Relaxed crystal structures

Cd5Te4Se (P3m1), relaxed in HSE06+D3:
{"group": "P3m1", "cell": {"a": 4.498, "c": 36.893}, "sites": [["Cd", "1a", 0, 0, 0], ["Cd", "1a", 0, 0, 0.1931], ["Cd", "1a", 0, 0, 0.3858], ["Cd", "1a", 0, 0, 0.5904], ["Cd", "1a", 0, 0, 0.795], ["Cd", "1b", "1/3", "2/3", 0.0904], ["Cd", "1b", "1/3", "2/3", 0.2835], ["Cd", "1b", "1/3", "2/3", 0.4881], ["Cd", "1b", "1/3", "2/3", 0.6927], ["Cd", "1b", "1/3", "2/3", 0.8973], ["Te", "1a", 0, 0, 0.1172], ["Te", "1a", 0, 0, 0.3103], ["Te", "1a", 0, 0, 0.5149], ["Te", "1a", 0, 0, 0.7195], ["Te", "1a", 0, 0, 0.9241], ["Te", "1b", "1/3", "2/3", 0.4126], ["Te", "1b", "1/3", "2/3", 0.6172], ["Te", "1b", "1/3", "2/3", 0.8218], ["Se", "1b", "1/3", "2/3", 0.0192], ["Se", "1b", "1/3", "2/3", 0.2124]]}

MgHgCd2S4 (I-42m), relaxed in HSE06+D3:
{"group": "I-42m", "cell": {"a": 5.749, "c": 11.552}, "sites": [["Mg", "2a", 0, 0, 0], ["Hg", "2b", 0, 0, 0.5], ["Cd", "4d", 0, 0.5, 0.25], ["S", "8i", 0.2412, 0.2412, 0.1224]]}

Cd4OS3 (Pmn21), relaxed in HSE06+D3:
{"group": "Pmn2_1", "cell": {"a": 7.938, "b": 6.88, "c": 6.445}, "sites": [["Cd", "2a", 0, 0.1263, 0], ["Cd", "2a", 0, 0.8214, 0.4496], ["Cd", "4b", 0.229, 0.6786, 0.0031], ["O", "2a", 0, 0.826, 0.1108], ["S", "2a", 0, 0.1547, 0.6101], ["S", "4b", 0.2464, 0.3291, 0.1133]]}

MgCd3Se4 (P-43m), relaxed in HSE06+D3:
{"group": "P-43m", "cell": {"a": 6.003}, "sites": [["Mg", "1a", 0, 0, 0], ["Cd", "3c", 0, 0.5, 0.5], ["Se", "4e", 0.2442, 0.2442, 0.2442]]}
